Relaxed structures from a DFT study of Mn at the Σ3 (112)[1-10] symmetric tilt grain boundary in fcc Ir

They can include metastable forms and reference structures, such as a clean host or a free molecule. Learned potentials proposed many of the starting structures, and made any amorphous part.

A periodic cell (Ir127Mn, net moment 3 μB), relaxed in r2SCAN with the first 16 atoms held:
128
Lattice="5.4376 6.6597 0 -5.4376 6.6597 0 0 0 25.5687" pbc="T T T"
Ir -0.68 1.606 0.54
Ir -3.399 8.266 0.54
Ir -0.68 8.266 0.54
Ir 2.039 8.266 0.54
Ir -4.758 6.097 1.374
Ir -2.039 6.097 1.374
Ir 0.68 6.098 1.374
Ir 3.399 6.097 1.374
Ir -2.039 2.767 24.195
Ir 0.68 2.768 24.195
Ir -2.039 9.427 24.195
Ir 0.68 9.427 24.195
Ir -3.399 4.936 25.029
Ir -0.68 4.936 25.029
Ir 2.039 4.936 25.029
Ir -0.68 11.596 25.029
Ir -0.679 3.861 2.02
Ir 2.04 3.86 2.008
Ir -0.682 10.519 2.008
Ir 2.037 10.521 2.021
Ir 0.681 1.66 2.841
Ir -2.037 8.325 2.845
Ir 0.681 8.32 2.841
Ir 3.4 8.322 2.844
Ir -3.401 6.097 3.698
Ir -0.68 6.097 3.697
Ir 2.038 6.093 3.703
Ir 4.756 6.093 3.702
Ir -2.041 3.882 4.399
Ir 0.674 3.876 4.389
Ir -2.04 10.537 4.401
Ir 0.682 10.536 4.389
Ir -0.68 1.665 5.22
Ir -3.398 8.327 5.218
Ir -0.685 8.327 5.218
Ir 2.036 8.325 5.221
Ir -4.76 6.114 6.04
Ir -2.041 6.104 6.031
Ir 0.677 6.114 6.04
Ir 3.396 6.101 6.046
Ir -0.68 3.878 6.749
Ir 2.034 10.538 6.749
Ir 2.036 3.875 6.761
Ir -0.682 10.534 6.762
Ir 0.686 1.676 7.566
Ir -2.042 8.333 7.574
Ir 0.667 8.336 7.566
Ir 3.396 8.319 7.57
Ir -3.403 6.114 8.388
Ir -0.681 6.114 8.389
Ir 2.039 6.106 8.396
Ir 4.752 6.106 8.397
Ir -2.042 3.894 9.087
Ir 0.667 3.897 9.086
Mn -2.042 10.553 9.088
Ir 0.687 10.558 9.086
Ir -0.685 1.665 9.943
Ir -3.402 8.328 9.936
Ir -0.688 8.327 9.936
Ir 2.032 8.325 9.943
Ir -4.77 6.124 10.766
Ir -2.043 6.13 10.766
Ir 0.685 6.123 10.766
Ir 3.395 6.133 10.77
Ir -0.68 3.887 11.412
Ir 2.045 3.896 11.393
Ir 2.031 10.547 11.413
Ir -0.693 10.556 11.393
Ir 0.675 1.725 12.239
Ir -2.043 8.392 12.231
Ir 0.678 8.384 12.238
Ir 3.395 8.39 12.242
Ir -2.044 5.059 13.318
Ir 0.675 5.059 13.317
Ir 3.394 5.058 13.312
Ir 0.674 11.718 13.318
Ir -0.683 7.224 14.15
Ir -3.403 7.224 14.15
Ir 2.037 7.226 14.155
Ir 4.753 7.226 14.155
Ir -2.042 2.803 14.788
Ir 0.677 2.803 14.791
Ir -2.042 9.461 14.788
Ir 0.676 9.462 14.791
Ir -3.404 4.999 15.62
Ir -0.684 5 15.62
Ir 2.035 4.999 15.619
Ir -0.685 11.658 15.619
Ir -4.76 7.228 16.477
Ir -2.042 7.227 16.477
Ir 0.677 7.228 16.477
Ir 3.396 7.228 16.477
Ir -0.683 2.785 17.177
Ir 2.037 2.784 17.176
Ir -0.683 9.444 17.176
Ir 2.036 9.445 17.177
Ir -2.041 4.996 17.997
Ir 0.678 4.996 17.996
Ir 3.397 4.996 17.996
Ir 0.678 11.656 17.996
Ir -3.401 7.208 18.817
Ir -0.682 7.208 18.816
Ir 2.037 7.208 18.816
Ir 4.755 7.208 18.816
Ir -2.041 2.785 19.53
Ir 0.678 2.784 19.53
Ir -2.041 9.444 19.53
Ir 0.678 9.444 19.53
Ir -3.401 4.997 20.349
Ir -0.682 4.997 20.35
Ir 2.037 4.996 20.35
Ir -0.682 11.656 20.35
Ir -4.76 7.208 21.17
Ir -2.041 7.208 21.17
Ir 0.678 7.208 21.17
Ir 3.397 7.208 21.17
Ir -0.681 2.765 21.869
Ir 2.038 2.764 21.869
Ir -0.682 9.424 21.869
Ir 2.037 9.424 21.869
Ir -2.039 4.992 22.726
Ir 0.68 4.994 22.726
Ir 3.399 4.993 22.726
Ir 0.68 11.653 22.726
Ir -3.4 7.191 23.557
Ir -0.68 7.191 23.557
Ir 2.038 7.191 23.558
Ir 4.757 7.191 23.557

A periodic cell (Ir127Mn, net moment 2.9 μB), relaxed in r2SCAN with the first 16 atoms held:
128
Lattice="5.4376 6.6597 0 -5.4376 6.6597 0 0 0 25.5687" pbc="T T T"
Ir -0.68 1.606 0.54
Ir -3.399 8.266 0.54
Ir -0.68 8.266 0.54
Ir 2.039 8.266 0.54
Ir -4.758 6.097 1.374
Ir -2.039 6.097 1.374
Ir 0.68 6.098 1.374
Ir 3.399 6.097 1.374
Ir -2.039 2.767 24.195
Ir 0.68 2.768 24.195
Ir -2.039 9.427 24.195
Ir 0.68 9.427 24.195
Ir -3.399 4.936 25.029
Ir -0.68 4.936 25.029
Ir 2.039 4.936 25.029
Ir -0.68 11.596 25.029
Ir -0.68 3.86 2.018
Ir 2.039 3.86 2.015
Ir -0.681 10.52 2.011
Ir 2.038 10.52 2.015
Ir 0.681 1.661 2.843
Ir -2.037 8.321 2.843
Ir 0.681 8.321 2.843
Ir 3.401 8.321 2.843
Ir -3.402 6.094 3.7
Ir -0.681 6.092 3.698
Ir 2.039 6.094 3.7
Ir 4.756 6.09 3.701
Ir -2.044 3.876 4.403
Ir 0.681 3.876 4.404
Ir -2.04 10.534 4.397
Ir 0.677 10.534 4.397
Ir -0.682 1.664 5.221
Ir -3.401 8.322 5.218
Ir -0.682 8.325 5.224
Ir 2.037 8.322 5.219
Ir -4.761 6.108 6.041
Ir -2.043 6.111 6.035
Ir 0.679 6.111 6.035
Ir 3.397 6.108 6.041
Ir 2.034 3.876 6.747
Ir 2.039 10.536 6.747
Ir -0.682 3.882 6.759
Ir -0.682 10.537 6.763
Ir 0.678 1.661 7.57
Ir -2.04 8.324 7.571
Ir 0.675 8.325 7.571
Ir 3.394 8.321 7.571
Ir -3.404 6.109 8.399
Ir -0.682 6.099 8.387
Ir 2.038 6.109 8.399
Ir 4.755 6.095 8.407
Ir -2.045 3.892 9.087
Ir 0.68 3.892 9.086
Ir -2.04 10.544 9.12
Ir 0.674 10.545 9.12
Ir -0.686 1.658 9.947
Ir -3.394 8.331 9.947
Ir -0.685 8.321 9.932
Ir 2.023 8.331 9.947
Ir -4.766 6.121 10.77
Ir -2.041 6.131 10.777
Ir 0.675 6.131 10.777
Ir 3.401 6.12 10.77
Ir -0.684 3.892 11.414
Ir 2.01 3.883 11.414
Ir 2.059 10.542 11.415
Mn -0.683 10.556 11.431
Ir 0.675 1.722 12.247
Ir -2.046 8.405 12.227
Ir 0.678 8.404 12.227
Ir 3.395 8.382 12.247
Ir -2.051 5.06 13.324
Ir 0.681 5.06 13.324
Ir 3.404 5.058 13.308
Ir 0.665 11.718 13.309
Ir -0.683 7.231 14.137
Ir 4.753 7.212 14.149
Ir -3.395 7.226 14.153
Ir 2.028 7.226 14.153
Ir -2.042 2.803 14.79
Ir 0.676 2.803 14.79
Ir -2.042 9.46 14.783
Ir 0.676 9.46 14.783
Ir -3.4 4.997 15.623
Ir -0.684 5 15.62
Ir 2.031 4.997 15.623
Ir -0.685 11.654 15.609
Ir -4.758 7.225 16.473
Ir -2.04 7.229 16.478
Ir 0.675 7.229 16.477
Ir 3.393 7.225 16.473
Ir -0.683 2.782 17.174
Ir 2.037 2.782 17.175
Ir -0.683 9.445 17.173
Ir 2.035 9.441 17.175
Ir -2.043 4.994 17.992
Ir 0.68 4.995 17.992
Ir 3.397 4.994 17.996
Ir 0.676 11.654 17.996
Ir -3.402 7.207 18.815
Ir -0.682 7.206 18.817
Ir 2.037 7.207 18.814
Ir 4.755 7.206 18.812
Ir -2.04 2.783 19.529
Ir 0.677 2.783 19.529
Ir -2.041 9.443 19.529
Ir 0.678 9.443 19.529
Ir -3.4 4.995 20.349
Ir -0.682 4.995 20.346
Ir 2.036 4.995 20.349
Ir -0.682 11.655 20.348
Ir -4.759 7.207 21.168
Ir -2.041 7.207 21.169
Ir 0.678 7.207 21.169
Ir 3.396 7.207 21.168
Ir -0.681 2.764 21.868
Ir 2.038 2.764 21.869
Ir -0.681 9.423 21.869
Ir 2.037 9.423 21.869
Ir -2.04 4.992 22.725
Ir 0.681 4.992 22.725
Ir 3.4 4.993 22.725
Ir 0.68 11.652 22.725
Ir -3.4 7.191 23.556
Ir -0.681 7.191 23.557
Ir 2.039 7.191 23.556
Ir 4.757 7.19 23.557

A periodic cell (Ir127Mn, net moment 2.5 μB), relaxed in r2SCAN with the first 16 atoms held:
128
Lattice="5.4376 6.6597 0 -5.4376 6.6597 0 0 0 25.5687" pbc="T T T"
Ir -0.68 1.606 0.54
Ir -3.399 8.266 0.54
Ir -0.68 8.266 0.54
Ir 2.039 8.266 0.54
Ir -4.758 6.097 1.374
Ir -2.039 6.097 1.374
Ir 0.68 6.098 1.374
Ir 3.399 6.097 1.374
Ir -2.039 2.767 24.195
Ir 0.68 2.768 24.195
Ir -2.039 9.427 24.195
Ir 0.68 9.427 24.195
Ir -3.399 4.936 25.029
Ir -0.68 4.936 25.029
Ir 2.039 4.936 25.029
Ir -0.68 11.596 25.029
Ir -0.681 3.86 2.01
Ir 2.038 3.861 2.01
Ir -0.68 10.519 2.008
Ir 2.038 10.521 2.01
Ir 0.684 1.662 2.845
Ir -2.037 8.322 2.841
Ir 0.681 8.322 2.841
Ir 3.399 8.322 2.844
Ir -3.4 6.094 3.699
Ir -0.682 6.096 3.702
Ir 2.037 6.094 3.699
Ir 4.756 6.096 3.7
Ir -2.04 3.879 4.392
Ir 0.677 3.879 4.392
Ir -2.04 10.537 4.397
Ir 0.678 10.537 4.397
Ir -0.682 1.671 5.22
Ir -3.402 8.327 5.212
Ir -0.682 8.326 5.221
Ir 2.038 8.326 5.212
Ir -4.758 6.113 6.038
Ir -2.039 6.115 6.035
Ir 0.675 6.115 6.035
Ir 3.394 6.113 6.039
Ir -0.682 3.874 6.751
Ir 2.037 3.879 6.75
Ir -0.683 10.532 6.759
Ir 2.037 10.538 6.75
Ir 0.68 1.666 7.566
Ir -2.041 8.322 7.58
Ir 0.675 8.322 7.581
Ir 3.392 8.326 7.566
Ir -3.389 6.123 8.39
Ir -0.683 6.126 8.409
Ir 2.024 6.124 8.391
Ir 4.755 6.112 8.397
Ir -2.043 3.899 9.085
Ir 0.678 3.899 9.085
Ir 0.674 10.549 9.088
Ir -2.04 10.55 9.087
Ir -0.686 1.669 9.943
Ir -3.404 8.326 9.941
Mn -0.686 8.326 9.94
Ir 2.032 8.326 9.942
Ir -4.761 6.131 10.773
Ir -2.048 6.131 10.764
Ir 0.681 6.131 10.763
Ir 3.395 6.131 10.773
Ir -0.684 3.895 11.402
Ir 2.046 3.883 11.408
Ir -0.684 10.536 11.4
Ir 2.023 10.543 11.407
Ir 0.677 1.725 12.242
Ir -2.04 8.395 12.222
Ir 0.673 8.395 12.223
Ir 3.393 8.385 12.242
Ir -2.043 5.054 13.317
Ir 0.673 5.054 13.317
Ir 3.396 5.052 13.322
Ir 0.672 11.711 13.322
Ir -0.684 7.227 14.138
Ir -3.399 7.222 14.151
Ir 2.031 7.222 14.151
Ir 4.754 7.218 14.152
Ir -2.044 2.798 14.79
Ir 0.678 2.799 14.79
Ir -2.041 9.46 14.796
Ir 0.675 9.46 14.797
Ir -3.402 4.997 15.62
Ir -0.685 4.999 15.619
Ir 2.033 4.997 15.62
Ir -0.684 11.658 15.623
Ir -4.76 7.226 16.476
Ir -2.041 7.227 16.474
Ir 0.676 7.227 16.474
Ir 3.395 7.226 16.476
Ir -0.683 2.782 17.176
Ir 2.035 2.783 17.177
Ir -0.683 9.442 17.179
Ir 2.037 9.443 17.177
Ir -2.041 4.995 17.996
Ir 0.678 4.995 17.995
Ir 3.396 4.995 17.998
Ir 0.678 11.654 17.998
Ir -3.401 7.207 18.815
Ir -0.682 7.206 18.816
Ir 2.036 7.207 18.815
Ir 4.755 7.207 18.815
Ir -2.041 2.784 19.53
Ir 0.677 2.784 19.53
Ir -2.04 9.443 19.53
Ir 0.677 9.443 19.53
Ir -3.4 4.996 20.35
Ir -0.682 4.995 20.349
Ir 2.036 4.996 20.35
Ir -0.682 11.656 20.35
Ir -4.759 7.208 21.169
Ir -2.041 7.208 21.17
Ir 0.678 7.208 21.17
Ir 3.396 7.208 21.169
Ir -0.681 2.764 21.869
Ir 2.037 2.764 21.87
Ir -0.681 9.424 21.869
Ir 2.038 9.424 21.869
Ir -2.039 4.993 22.726
Ir 0.68 4.993 22.726
Ir 3.399 4.993 22.726
Ir 0.68 11.653 22.726
Ir -3.4 7.191 23.557
Ir -0.681 7.191 23.558
Ir 2.038 7.19 23.557
Ir 4.757 7.191 23.557

A periodic cell (Ir127Mn, net moment 2.9 μB), relaxed in r2SCAN with the first 16 atoms held:
128
Lattice="5.4376 6.6597 0 -5.4376 6.6597 0 0 0 25.5687" pbc="T T T"
Ir -0.68 1.606 0.54
Ir -3.399 8.266 0.54
Ir -0.68 8.266 0.54
Ir 2.039 8.266 0.54
Ir -4.758 6.097 1.374
Ir -2.039 6.097 1.374
Ir 0.68 6.098 1.374
Ir 3.399 6.097 1.374
Ir -2.039 2.767 24.195
Ir 0.68 2.768 24.195
Ir -2.039 9.427 24.195
Ir 0.68 9.427 24.195
Ir -3.399 4.936 25.029
Ir -0.68 4.936 25.029
Ir 2.039 4.936 25.029
Ir -0.68 11.596 25.029
Ir -0.681 3.862 2.01
Ir 2.038 3.862 2.009
Ir -0.68 10.522 2.009
Ir 2.039 10.522 2.01
Ir 0.681 1.666 2.84
Ir -2.037 8.324 2.84
Ir 0.683 8.326 2.84
Ir 3.401 8.322 2.84
Ir -3.402 6.098 3.702
Ir -0.679 6.099 3.703
Ir 2.039 6.099 3.695
Ir 4.755 6.099 3.695
Ir -2.04 3.88 4.393
Ir 0.679 3.881 4.391
Ir -2.04 10.543 4.395
Ir 0.678 10.541 4.392
Ir -0.682 1.672 5.219
Ir -3.4 8.335 5.213
Ir -0.682 8.335 5.213
Ir 2.038 8.331 5.219
Ir -4.753 6.121 6.021
Ir -2.041 6.127 6.037
Ir 0.671 6.121 6.021
Ir 3.397 6.122 6.039
Ir -0.68 3.887 6.747
Ir 2.041 3.888 6.746
Ir -0.685 10.548 6.746
Ir 2.036 10.547 6.747
Ir 0.676 1.674 7.569
Ir -2.041 8.332 7.57
Ir 0.679 8.333 7.57
Ir 3.397 8.328 7.578
Ir -3.404 6.127 8.383
Ir -0.679 6.127 8.383
Ir 2.041 6.122 8.388
Ir 4.75 6.121 8.389
Ir -2.042 3.909 9.082
Ir 0.69 3.919 9.082
Ir -2.041 10.58 9.089
Ir 0.665 10.579 9.082
Ir -0.685 1.678 9.942
Ir -3.407 8.34 9.94
Ir -0.683 8.34 9.94
Ir 2.033 8.337 9.943
Ir -4.762 6.135 10.755
Ir -2.042 6.143 10.776
Ir 0.678 6.135 10.756
Mn 3.395 6.173 10.86
Ir -0.679 3.907 11.399
Ir 2.03 3.901 11.405
Ir -0.679 10.561 11.405
Ir 2.031 10.566 11.399
Ir 0.666 1.731 12.241
Ir -2.043 8.399 12.238
Ir 0.685 8.391 12.241
Ir 3.395 8.43 12.256
Ir -2.044 5.041 13.323
Ir 0.682 5.042 13.323
Ir 3.394 5.003 13.343
Ir 0.668 11.702 13.322
Ir -3.403 7.211 14.148
Ir -0.683 7.21 14.148
Ir 2.041 7.203 14.139
Ir 4.748 7.203 14.139
Ir -2.042 2.789 14.809
Ir 0.674 2.783 14.795
Ir -2.043 9.432 14.815
Ir 0.678 9.443 14.795
Ir -3.404 4.987 15.623
Ir -0.684 4.987 15.623
Ir 2.033 4.984 15.633
Ir -0.683 11.644 15.634
Ir -4.761 7.215 16.475
Ir -2.042 7.216 16.476
Ir 0.678 7.215 16.475
Ir 3.396 7.216 16.472
Ir -0.682 2.773 17.182
Ir 2.035 2.771 17.185
Ir -0.681 9.431 17.185
Ir 2.036 9.433 17.182
Ir -2.041 4.986 18
Ir 0.676 4.986 18.003
Ir 3.396 4.986 18.001
Ir 0.678 11.645 18.003
Ir -3.401 7.199 18.816
Ir -0.682 7.199 18.816
Ir 2.036 7.199 18.816
Ir 4.756 7.199 18.816
Ir -2.041 2.775 19.534
Ir 0.677 2.776 19.535
Ir -2.041 9.436 19.535
Ir 0.679 9.435 19.535
Ir -3.401 4.99 20.352
Ir -0.682 4.99 20.352
Ir 2.037 4.99 20.353
Ir -0.682 11.65 20.353
Ir -4.76 7.203 21.17
Ir -2.04 7.203 21.17
Ir 0.678 7.204 21.17
Ir 3.397 7.203 21.17
Ir -0.682 2.76 21.872
Ir 2.037 2.76 21.872
Ir -0.681 9.419 21.872
Ir 2.038 9.419 21.872
Ir -2.039 4.991 22.727
Ir 0.679 4.99 22.727
Ir 3.399 4.991 22.727
Ir 0.681 11.65 22.727
Ir -3.4 7.19 23.558
Ir -0.681 7.19 23.558
Ir 2.038 7.189 23.558
Ir 4.757 7.189 23.558

A periodic cell (Ir127Mn, net moment 3 μB), relaxed in r2SCAN with the first 16 atoms held:
128
Lattice="5.4376 6.6597 0 -5.4376 6.6597 0 0 0 25.5687" pbc="T T T"
Ir -0.68 1.606 0.54
Ir -3.399 8.266 0.54
Ir -0.68 8.266 0.54
Ir 2.039 8.266 0.54
Ir -4.758 6.097 1.374
Ir -2.039 6.097 1.374
Ir 0.68 6.098 1.374
Ir 3.399 6.097 1.374
Ir -2.039 2.767 24.195
Ir 0.68 2.768 24.195
Ir -2.039 9.427 24.195
Ir 0.68 9.427 24.195
Ir -3.399 4.936 25.029
Ir -0.68 4.936 25.029
Ir 2.039 4.936 25.029
Ir -0.68 11.596 25.029
Ir -0.679 3.86 2.01
Ir 2.039 3.86 2.01
Ir -0.681 10.52 2.01
Ir 2.038 10.52 2.011
Ir 0.681 1.661 2.842
Ir -2.037 8.322 2.841
Ir 0.682 8.321 2.842
Ir 3.401 8.322 2.842
Ir -3.4 6.093 3.698
Ir -0.681 6.093 3.698
Ir 2.039 6.095 3.699
Ir 4.755 6.095 3.699
Ir -2.04 3.875 4.393
Ir 0.679 3.878 4.393
Ir -2.04 10.535 4.392
Ir 0.678 10.537 4.393
Ir -0.678 1.664 5.223
Ir -3.399 8.325 5.215
Ir -0.683 8.325 5.215
Ir 2.034 8.323 5.223
Ir -4.761 6.109 6.033
Ir -2.041 6.112 6.035
Ir 0.679 6.109 6.033
Ir 3.397 6.109 6.039
Ir -0.681 3.878 6.743
Ir 2.037 10.537 6.743
Ir 2.038 3.875 6.752
Ir -0.683 10.534 6.752
Ir 0.674 1.661 7.564
Ir -2.042 8.324 7.567
Ir 0.679 8.321 7.565
Ir 3.396 8.329 7.567
Ir -3.398 6.112 8.389
Ir -0.686 6.112 8.389
Ir 2.034 6.113 8.392
Ir 4.758 6.113 8.392
Ir -2.041 3.888 9.081
Ir 0.679 3.892 9.083
Ir -2.042 10.547 9.098
Ir 0.676 10.551 9.083
Ir -0.684 1.672 9.943
Ir -3.407 8.32 9.949
Ir 2.033 8.331 9.943
Ir -0.682 8.32 9.95
Ir -2.042 6.12 10.737
Ir -4.748 6.144 10.775
Ir 0.665 6.144 10.774
Ir 3.396 6.128 10.773
Ir -0.679 3.895 11.411
Ir 2.038 3.892 11.404
Ir -0.686 10.552 11.403
Ir 2.031 10.555 11.41
Ir 0.663 1.732 12.242
Ir 0.689 8.392 12.242
Ir 3.395 8.386 12.246
Mn -2.043 8.396 12.286
Ir 3.394 5.038 13.327
Ir -2.044 5.083 13.314
Ir 0.678 5.06 13.322
Ir 0.672 11.72 13.323
Ir -3.409 7.236 14.15
Ir -0.677 7.235 14.15
Ir 2.031 7.222 14.157
Ir 4.757 7.222 14.157
Ir -2.042 2.806 14.79
Ir 0.678 2.804 14.785
Ir -2.042 9.464 14.845
Ir 0.675 9.463 14.785
Ir -3.4 5.001 15.622
Ir -0.688 5.001 15.622
Ir 2.032 4.999 15.628
Ir -0.682 11.659 15.628
Ir -4.763 7.229 16.485
Ir -2.041 7.236 16.469
Ir 0.679 7.229 16.486
Ir 3.396 7.229 16.479
Ir -0.683 2.787 17.176
Ir 2.032 2.783 17.191
Ir -0.678 9.442 17.191
Ir 2.037 9.447 17.176
Ir -2.041 4.998 17.998
Ir 0.675 4.997 18.001
Ir 3.396 4.998 18
Ir 0.68 11.657 18.001
Ir -3.4 7.208 18.82
Ir -0.683 7.208 18.82
Ir 2.035 7.21 18.815
Ir 4.757 7.21 18.815
Ir -2.041 2.784 19.533
Ir 0.677 2.786 19.534
Ir -2.041 9.445 19.536
Ir 0.68 9.445 19.533
Ir -3.4 4.997 20.352
Ir -0.683 4.997 20.352
Ir 2.037 4.999 20.352
Ir -0.682 11.658 20.352
Ir -4.76 7.209 21.171
Ir -2.04 7.209 21.174
Ir 0.678 7.209 21.171
Ir 3.397 7.209 21.17
Ir -0.682 2.764 21.872
Ir 2.037 2.765 21.87
Ir -0.68 9.425 21.87
Ir 2.039 9.424 21.872
Ir -2.039 4.994 22.727
Ir 0.68 4.993 22.727
Ir 3.399 4.994 22.727
Ir 0.68 11.653 22.727
Ir -3.4 7.191 23.558
Ir -0.68 7.191 23.559
Ir 2.039 7.192 23.558
Ir 4.757 7.191 23.558

A slab (Ir127Mn, net moment 3.5 μB), relaxed in r2SCAN with the first 16 atoms held:
128
Lattice="5.4376 6.6597 0 -5.4376 6.6597 0 0 0 37.24" pbc="T T F"
Ir -2.042 2.775 17.245
Ir 0.677 2.776 17.245
Ir -2.042 9.435 17.245
Ir 0.677 9.435 17.245
Ir -3.402 4.942 18.081
Ir -0.683 4.942 18.081
Ir 2.036 4.942 18.081
Ir -0.683 11.602 18.081
Ir -0.683 1.612 19.157
Ir -3.402 8.273 19.157
Ir -0.683 8.272 19.157
Ir 2.036 8.272 19.157
Ir -4.761 6.105 19.993
Ir -2.042 6.105 19.993
Ir 0.677 6.106 19.993
Ir 3.396 6.105 19.993
Ir -2.044 5.099 6.495
Ir 0.674 5.099 6.495
Ir 3.393 5.099 6.495
Ir 0.674 11.759 6.495
Ir -3.404 7.23 7.211
Ir -0.685 7.23 7.211
Ir 2.033 7.229 7.211
Ir 4.752 7.229 7.211
Ir -2.045 2.769 7.837
Ir 0.674 2.769 7.837
Ir -2.045 9.429 7.837
Ir 0.674 9.429 7.837
Ir -3.405 4.985 8.716
Ir -0.686 4.985 8.716
Ir 2.032 4.986 8.716
Ir -0.686 11.645 8.716
Ir -4.764 7.243 9.529
Ir -2.045 7.243 9.529
Ir 0.674 7.243 9.529
Ir 3.392 7.243 9.529
Ir -0.685 2.788 10.232
Ir 2.033 2.788 10.232
Ir -0.685 9.447 10.232
Ir 2.034 9.447 10.232
Ir -2.044 4.993 11.042
Ir 0.675 4.993 11.042
Ir 3.394 4.993 11.042
Ir 0.675 11.653 11.042
Ir -3.403 7.212 11.854
Ir -0.684 7.212 11.854
Ir 2.034 7.212 11.854
Ir 4.753 7.212 11.855
Ir -2.043 2.788 12.585
Ir 0.676 2.788 12.585
Ir -2.043 9.448 12.585
Ir 0.676 9.448 12.585
Ir -3.404 5.007 13.41
Ir -0.685 5.007 13.409
Ir 2.034 5.007 13.41
Ir -0.685 11.667 13.409
Ir -4.761 7.216 14.217
Ir -2.042 7.216 14.217
Ir 0.677 7.216 14.217
Ir 3.395 7.216 14.217
Ir -0.683 2.772 14.918
Ir 2.035 2.772 14.918
Ir -0.683 9.432 14.918
Ir 2.035 9.432 14.918
Ir -2.042 5.004 15.782
Ir 0.677 5.004 15.782
Ir 3.396 5.004 15.782
Ir 0.677 11.664 15.782
Ir -3.402 7.197 16.61
Ir -0.683 7.197 16.61
Ir 2.036 7.197 16.61
Ir 4.755 7.197 16.609
Ir -0.683 3.868 20.626
Ir 2.037 3.868 20.627
Ir -0.683 10.527 20.625
Ir 2.036 10.527 20.627
Ir 0.68 1.673 21.46
Ir -2.042 8.333 21.453
Ir 0.677 8.333 21.453
Ir 3.393 8.333 21.46
Ir -3.402 6.101 22.319
Ir -0.683 6.104 22.322
Ir 2.034 6.101 22.319
Ir 4.754 6.103 22.322
Ir -2.041 3.888 23.018
Ir 0.676 3.888 23.017
Ir -2.042 10.545 23.021
Ir 0.677 10.545 23.021
Ir -0.685 1.682 23.827
Ir -3.404 8.338 23.823
Ir -0.685 8.338 23.83
Ir 2.035 8.338 23.823
Ir -4.759 6.119 24.655
Ir -2.04 6.121 24.654
Ir 0.672 6.121 24.654
Ir 3.392 6.119 24.655
Ir -0.684 3.876 25.38
Ir 2.036 3.885 25.383
Ir -0.684 10.534 25.392
Ir 2.034 10.544 25.383
Ir 0.673 1.662 26.192
Ir -2.049 8.323 26.199
Ir 0.68 8.323 26.199
Ir 3.396 8.322 26.192
Ir -3.388 6.131 27.003
Ir -0.685 6.124 27.021
Ir 2.019 6.132 27.004
Ir 4.753 6.114 27.007
Ir -2.044 3.916 27.701
Ir 0.673 3.916 27.701
Ir -2.041 10.565 27.712
Ir 0.671 10.565 27.712
Ir -0.685 1.656 28.525
Ir -3.407 8.321 28.519
Mn -0.685 8.329 28.501
Ir 2.036 8.322 28.519
Ir -4.76 6.094 29.399
Ir -2.052 6.102 29.401
Ir 0.683 6.102 29.4
Ir 3.39 6.094 29.398
Ir -0.685 3.906 30.014
Ir 2.047 3.888 30.021
Ir -0.685 10.547 30.022
Ir 2.022 10.549 30.021
Ir 0.675 1.764 30.738
Ir -2.031 8.405 30.701
Ir 0.662 8.405 30.701
Ir 3.393 8.423 30.738
